Relaxed structures from a DFT study of N on O's site in amorphous Ga2O3

They can include metastable forms and reference structures, such as a clean host or a free molecule. Learned potentials proposed many of the starting structures, and made any amorphous part.

A periodic cell (Ga72NO107, charge -1), relaxed in HSE06:
180
Lattice="12.9476 0 0 0 12.9476 0 0 0 12.9476" pbc="T T T"
Ga 2.144 1.082 0.066
O 12.179 6.002 0.242
O 10.49 0.455 0.348
O 2.696 7.053 0.277
Ga 2.101 8.795 0.284
O 6.001 11.649 0.384
Ga 9.21 4.886 0.519
Ga 6.453 5.859 0.47
O 4.3 9.681 0.527
Ga 12.219 10.079 0.461
O 0.408 0.91 0.732
Ga 7.038 2.532 0.914
Ga 6.337 9.798 0.87
O 0.159 3.6 0.977
O 10.398 3.606 1.053
O 3.676 3.85 1.079
O 7.496 4.425 1.054
N 8.246 9.615 1.096
Ga 3.31 11.111 1.157
Ga 3.55 5.695 1.42
O 10.991 8.76 1.435
O 5.595 1.441 1.473
Ga 10.05 1.852 1.46
O 9.479 6.498 1.459
Ga 11.293 6.962 1.546
O 6.66 7.218 1.701
O 2.702 1.513 1.804
O 1.951 9.967 1.753
Ga 8.38 7.954 1.929
Ga 5.651 12.618 1.927
O 8.346 1.902 2.223
O 12.027 10.919 2.177
Ga 0.167 1.933 2.255
Ga 4.235 2.545 2.256
Ga 0.394 4.807 2.327
O 2.07 5.566 2.571
O 3.944 12.13 2.573
O 5.965 9.676 2.712
O 11.324 1.566 2.787
O 4.748 5.981 2.892
Ga 10.665 9.844 2.948
O 12.212 6.175 2.955
Ga 5.363 7.906 3.019
O 3.536 8.116 3.037
O 6.966 12.248 3.148
O 5.778 3.349 3.163
O 0.881 0.482 3.362
Ga 2.76 0.496 3.493
O 0.342 3.34 3.528
Ga 0.025 11.817 3.469
Ga 7.824 0.854 3.607
Ga 2.363 9.434 3.657
Ga 7.429 10.32 3.739
O 9.286 10.871 3.695
Ga 6.032 5.008 3.803
O 8.262 8.446 3.755
Ga 2.674 6.677 3.917
O 3.838 1.974 3.993
O 11.31 8.565 4.11
O 1.334 7.95 4.172
O 7.686 5.642 4.283
O 1.412 10.88 4.276
Ga 10.704 1.991 4.469
O 10.091 3.686 4.451
Ga 12.692 7.169 4.499
O 9.386 0.704 4.643
O 11.649 11.952 4.744
O 5.733 7.644 4.85
O 6.932 1.685 5.005
Ga 5.298 2.606 4.995
Ga 7.633 7.357 5.122
Ga 0.133 3.578 5.306
Ga 9.065 4.842 5.303
O 3.493 9.803 5.291
Ga 9.799 11.736 5.299
O 2.749 0.075 5.403
O 0.539 5.479 5.373
O 6.582 10.195 5.428
O 5.528 4.471 5.543
O 3.139 5.945 5.491
O 12.019 1.64 5.846
O 9.551 6.719 5.751
Ga 10.538 8.335 5.771
Ga 2.378 11.24 5.909
Ga 5.058 9.05 6.049
O 1.719 3.157 6.196
O 9.95 9.971 6.249
O 8.094 12.282 6.16
Ga 8.191 1.146 6.341
O 12.113 7.498 6.267
Ga 12.207 12.723 6.331
Ga 2.64 1.571 6.514
Ga 4.663 5.747 6.53
O 4.441 2.028 6.604
O 11.886 4.079 6.649
Ga 1.989 5.019 6.659
O 0.715 11.81 6.877
O 9.551 2.163 7.032
O 7.474 7.495 6.965
Ga 6.803 11.279 6.982
O 8.463 4.714 7.061
Ga 12.227 5.876 7.146
O 10.597 12.313 7.14
O 4.681 7.419 7.307
Ga 11.256 2.626 7.511
O 7.194 1.929 7.724
O 3.546 4.797 7.725
O 5.577 9.914 7.713
O 3.018 11.071 7.733
Ga 9.065 6.441 7.752
Ga 9.956 10.761 7.944
O 5.617 12.516 7.923
Ga 5.493 1.417 7.966
O 0.89 5.686 8.051
O 1.906 0.986 8.168
Ga 7.625 8.867 8.19
Ga 8.505 3.252 8.256
O 10.851 5.999 8.312
O 8.103 10.642 8.272
O 9.455 8.291 8.361
Ga 1.675 12.087 8.48
Ga 4.553 11.222 8.793
O 12.162 1.73 8.868
O 10.227 3.467 9.128
Ga 5.118 7.209 9.071
Ga 3.714 3.917 9.297
O 5.555 5.439 9.328
O 4.52 2.227 9.352
O 10.984 10.235 9.394
O 1.786 3.472 9.487
O 6.679 8.071 9.536
Ga 0.955 1.831 9.579
O 8.689 5.953 9.556
O 7.476 3.443 9.844
Ga 0.87 5.055 9.795
O 0.71 11.343 9.828
Ga 10.351 8.552 9.949
O 3.28 12.355 10.004
Ga 10.527 5.334 10.071
Ga 10.715 1.945 10.157
Ga 7.149 5.194 10.191
O 8.981 1.239 10.325
O 4.114 7.747 10.55
O 5.307 10.741 10.505
O 11.406 7.287 10.64
Ga 4.163 0.892 10.657
O 12.281 4.755 10.696
Ga 11.926 11.229 10.698
O 6.017 0.556 10.831
O 1.424 6.449 10.902
O 11.15 12.9 10.855
Ga 7.266 2.043 11.023
O 3.53 4.654 10.985
O 1.032 0.902 11.17
Ga 7.381 7.93 11.212
O 8.953 8.787 11.153
Ga 1.834 11.482 11.35
Ga 3.242 6.437 11.534
Ga 6.457 11.846 11.523
Ga 4.458 9.387 11.551
O 2.569 9.744 11.628
O 11.614 2.383 11.703
O 8.296 11.622 11.7
O 10.008 4.829 11.822
O 7.304 6.184 11.805
Ga 12.809 7.045 11.785
Ga 9.326 0.232 11.873
O 3.46 1.945 11.966
O 10.885 10.34 12.125
O 6.084 3.145 12.183
O 6.191 8.873 12.179
Ga 12.253 0.677 12.254
Ga 4.33 3.615 12.315
O 0.141 11.407 12.29
Ga 9.124 10.078 12.506
O 8.048 1.545 12.633
Ga 11.745 4.067 12.564
O 0.29 8.576 12.818
O 2.807 12.279 12.773
O 4.755 5.751 12.874
